Relaxed structures from a DFT study of the aqueous equilibrium [Zn(NO3)(H2O)5]⁺ + NO3⁻ ⇌ [Zn(NO3)2(H2O)4] + H2O; ligand, in any protonation state: nitrate

They can include metastable forms and fragments. Learned potentials proposed many of the starting structures.

A dissolved species (8 H, 2 N, 10 O and 1 Zn atoms, singlet), relaxed in B3LYP-D4 in a continuum of water:
21
pbc="F F F"
Zn 0.061 0.171 0.102
O 0.323 -0.785 -1.817
N 0.718 -0.286 -2.915
O 0.699 -0.988 -3.931
O 1.119 0.897 -2.959
O -1.281 -1.494 0.381
N -1.658 -2.044 1.462
O -2.339 -3.072 1.404
O -1.341 -1.544 2.563
O -0.142 0.833 2.088
O 1.678 -1.037 0.765
O 1.233 1.834 -0.427
O -1.623 1.216 -0.659
H -0.72 1.608 2.185
H -0.623 0.078 2.502
H 2.251 -0.616 1.427
H 2.272 -1.325 0.052
H 1.364 1.687 -1.394
H 2.118 1.829 -0.03
H -1.633 2.166 -0.458
H -2.474 0.873 -0.34

A dissolved species (6 H, 2 N, 9 O and 1 Zn atoms, singlet), relaxed in B3LYP-D4 in a continuum of water:
18
pbc="F F F"
Zn 0.316 -0.103 -0.168
O -1.397 -0.723 -1.525
N -1.156 -1.944 -1.309
O -0.176 -2.193 -0.538
O -1.822 -2.84 -1.808
O -1.072 -0.195 1.455
N -2.026 0.602 1.728
O -2.831 0.286 2.607
O -2.133 1.683 1.112
O 0.028 1.911 -0.481
O 1.675 -0.199 -1.767
O 1.808 -0.373 1.244
H -0.762 2.108 0.079
H 0.744 2.485 -0.162
H 2.296 0.545 -1.828
H 2.224 -1 -1.792
H 2.681 -0.011 1.018
H 1.602 -0.039 2.133

A dissolved species (4 H, 2 N, 8 O and 1 Zn atoms, singlet), relaxed in B3LYP-D4 in a continuum of water:
15
pbc="F F F"
Zn 0.091 0.147 0.08
O 1.279 -1.244 1.07
N 1.692 -1.913 0.056
O 2.437 -2.869 0.198
O 1.282 -1.522 -1.064
O -1.745 -1.231 -0.128
N -2.081 -0.574 -1.147
O -1.304 0.391 -1.471
O -3.081 -0.825 -1.799
O 1.407 1.596 -0.515
O -0.749 1.079 1.701
H 1.038 2.492 -0.592
H 2.207 1.685 0.031
H -1.625 0.743 1.956
H -0.847 2.044 1.626

A dissolved species (8 H, 2 N, 10 O and 1 Zn atoms, singlet), relaxed in B3LYP-D4 in a continuum of water:
21
pbc="F F F"
Zn -0.22 0.148 -0.073
O -0.454 -1.98 0.153
N -0.523 -2.642 1.235
O -0.438 -3.873 1.189
O -0.678 -2.047 2.323
O 0.785 -0.381 -1.89
N 1.851 0.161 -2.325
O 2.35 1.123 -1.703
O 2.369 -0.279 -3.354
O -1.166 0.56 1.765
O -2.03 0.096 -1.176
O 0.02 2.205 -0.529
O 1.646 0.046 0.962
H 0.043 2.781 0.253
H 2.319 0.523 0.446
H -2.669 -0.562 -0.856
H -2.106 0.785 1.674
H 1.637 0.469 1.835
H -1.139 -0.329 2.191
H 0.913 2.257 -0.925
H -2.512 0.939 -1.194

A dissolved species (6 H, 2 N, 9 O and 1 Zn atoms, singlet), relaxed in B3LYP-D4 in a continuum of water:
18
pbc="F F F"
Zn -0.145 -0.303 0.079
O 0.471 -1.883 -1.285
N -0.467 -1.683 -2.121
O -1.273 -0.754 -1.84
O -0.573 -2.358 -3.136
O 0.456 2.928 -0.337
N 1.235 2.245 -1.035
O 1.102 0.98 -1.086
O 2.138 2.774 -1.687
O -1.308 -1.72 1.11
O 1.418 -0.461 1.442
O -1.361 1.232 0.701
H -0.861 -2.565 1.286
H -1.659 -1.428 1.968
H 2.019 0.302 1.464
H 1.163 -0.627 2.365
H -1.508 1.28 1.66
H -0.848 2.039 0.452

A dissolved species (8 H, 2 N, 10 O and 1 Zn atoms, singlet), relaxed in B3LYP-D4 in a continuum of water:
21
pbc="F F F"
Zn -0.127 -0.032 -0.104
O 0.755 3.097 -0.6
N -0.449 2.947 -0.899
O -1.024 1.835 -0.682
O -1.099 3.867 -1.405
O 0.606 -2.02 0.313
N 0.834 -2.561 1.439
O 0.452 -2.003 2.489
O 1.434 -3.64 1.473
O 0.909 -0.104 -1.959
O -1.822 -0.919 -1.013
O 1.604 0.862 0.696
O -1.102 0.094 1.759
H 1.511 1.788 0.37
H 0.619 -0.814 -2.554
H 1.869 -0.219 -1.87
H -2.128 -0.483 -1.825
H -1.701 -1.854 -1.249
H 1.605 0.917 1.665
H -0.695 -0.658 2.25
H -2.052 -0.101 1.707

A dissolved species (6 H, 2 N, 9 O and 1 Zn atoms, singlet), relaxed in B3LYP-D4 in a continuum of water:
18
pbc="F F F"
Zn -0.171 0.11 0.282
O -1.052 -1.89 0.931
N -2.209 -1.501 0.61
O -2.294 -0.321 0.142
O -3.198 -2.21 0.738
O -0.032 -0.702 -1.688
N 0.995 -1.028 -2.364
O 0.852 -1.344 -3.547
O 2.123 -1.027 -1.827
O 1.77 -0.368 0.758
O -0.186 2 -0.583
O -0.494 0.894 2.207
H 2.305 0.365 1.104
H 0.237 2.052 -1.457
H -1.265 1.481 2.282
H 0.207 2.715 -0.055
H 0.251 1.393 2.581
H 2.161 -0.619 -0.114

A dissolved species (8 H, 2 N, 10 O and 1 Zn atoms, singlet), relaxed in B3LYP-D4 in a continuum of water:
21
pbc="F F F"
Zn -0.034 -0.061 -0.114
O 0.442 3.204 0.076
N -0.503 2.955 -0.701
O -0.811 1.749 -0.964
O -1.153 3.863 -1.227
O 0.652 -2.015 0.436
N 0.758 -2.523 1.597
O 0.313 -1.911 2.59
O 1.305 -3.623 1.717
O 1.025 -0.39 -1.934
O -1.794 -0.973 -0.897
O 1.664 0.861 0.726
O -1.016 0.303 1.714
H 1.453 1.813 0.584
H 0.613 0.031 -2.706
H 1.127 -1.326 -2.175
H -2.186 -0.507 -1.654
H -1.657 -1.886 -1.2
H 2.474 0.69 0.219
H -0.695 -0.451 2.261
H -1.979 0.198 1.654

A dissolved species with 12 outer waters (32 H, 2 N, 22 O and 1 Zn atoms, singlet), relaxed in B3LYP-D4 in a continuum of water:
57
pbc="F F F"
Zn -0.287 1.123 0.525
O -0.103 0.484 -1.613
N 0.971 0.223 -2.228
O 0.939 -0.507 -3.226
O 2.05 0.709 -1.825
O -2.027 -0.232 0.575
N -2.228 -1.072 1.494
O -2.742 -2.175 1.196
O -1.934 -0.814 2.67
O -0.423 1.577 2.61
O 0.775 -0.543 1.069
O 1.391 2.387 0.244
O -1.62 2.6 -0.06
H -1 2.374 2.734
H -0.941 0.815 2.943
H 1.655 -0.472 1.503
H 0.793 -1.378 0.527
H 1.902 1.9 -0.437
H 1.918 2.363 1.089
H -1.154 3.298 -0.586
H -2.433 2.319 -0.574
O -2.945 -2.598 -1.576
H -2.922 -2.464 -0.602
H -3.646 -3.247 -1.742
O 2.427 2.037 2.698
H 1.505 1.842 2.96
H 2.829 1.155 2.55
O 3.663 -2.363 0.145
H 3.933 -1.883 -0.672
H 2.726 -2.622 -0.009
O 0.928 -2.892 -0.171
H 0.489 -2.953 -1.058
H 0.381 -3.452 0.429
O 3.319 -0.592 2.151
H 3.543 -1.236 1.421
H 3.341 -1.114 2.967
O 0.088 4.347 -1.232
H 0.064 5.248 -0.874
H 0.742 3.866 -0.68
O 4.323 -0.94 -2.157
H 5.116 -0.395 -2.041
H 3.578 -0.304 -2.154
O -2.6 -0.143 -2.833
H -1.69 0.033 -2.516
H -2.822 -1.013 -2.433
O -0.376 -2.99 -2.566
H -0.109 -2.129 -2.939
H -1.304 -2.868 -2.263
O -0.801 -4.297 1.475
H -1.534 -3.652 1.507
H -0.507 -4.384 2.395
O -2.11 3.685 2.451
H -2.06 3.462 1.493
H -1.71 4.564 2.53
O -3.784 1.789 -1.366
H -4.149 2.456 -1.966
H -3.426 1.07 -1.955

A dissolved species with 12 outer waters (28 H, 2 N, 20 O and 1 Zn atoms, singlet), relaxed in B3LYP-D4 in a continuum of water:
51
pbc="F F F"
Zn -1.378 -0.186 -0.916
O -0.614 -1.944 -0.267
N -0.351 -2.808 -1.208
O 0.146 -3.878 -0.879
O -0.617 -2.497 -2.368
O -3.717 -1.371 -0.162
N -3.999 -0.993 -1.303
O -3.084 -0.361 -1.976
O -5.087 -1.178 -1.834
O -0.002 0.738 -2.013
O -1.649 1.019 0.65
H -0.218 1.712 -2.123
H 0.867 0.716 -1.514
H -1.896 0.555 1.501
H -0.823 1.548 0.847
O 5.774 -1.467 -0.002
H 6.092 -2.118 -0.645
H 5.089 -1.946 0.532
O 0.625 2.305 1.166
H 0.686 3.266 1.054
H 1.281 1.9 0.544
O -2.895 3.236 -0.687
H -3.446 2.862 -1.414
H -2.646 2.467 -0.137
O -0.647 3.306 -2.237
H 0.031 3.873 -1.839
H -1.436 3.38 -1.638
O -4.23 2.101 -2.847
H -3.827 1.215 -2.759
H -3.865 2.461 -3.671
O 0.606 0.446 3.285
H 0.651 1.226 2.692
H -0.348 0.217 3.3
O 3.897 -2.712 1.554
H 3.694 -3.615 1.265
H 3.036 -2.227 1.512
O 2.128 0.732 -0.446
H 3.076 0.761 -0.737
H 2.045 -0.029 0.18
O 1.611 -1.245 1.379
H 0.83 -1.623 0.932
H 1.254 -0.697 2.125
O 4.743 0.768 -1.19
H 5.131 -0.057 -0.799
H 4.844 0.664 -2.148
O -1.819 -2.855 2.149
H -1.357 -2.671 1.307
H -1.174 -3.337 2.689
O -2.081 -0.279 2.92
H -2.056 -1.253 2.72
H -2.873 -0.125 3.457
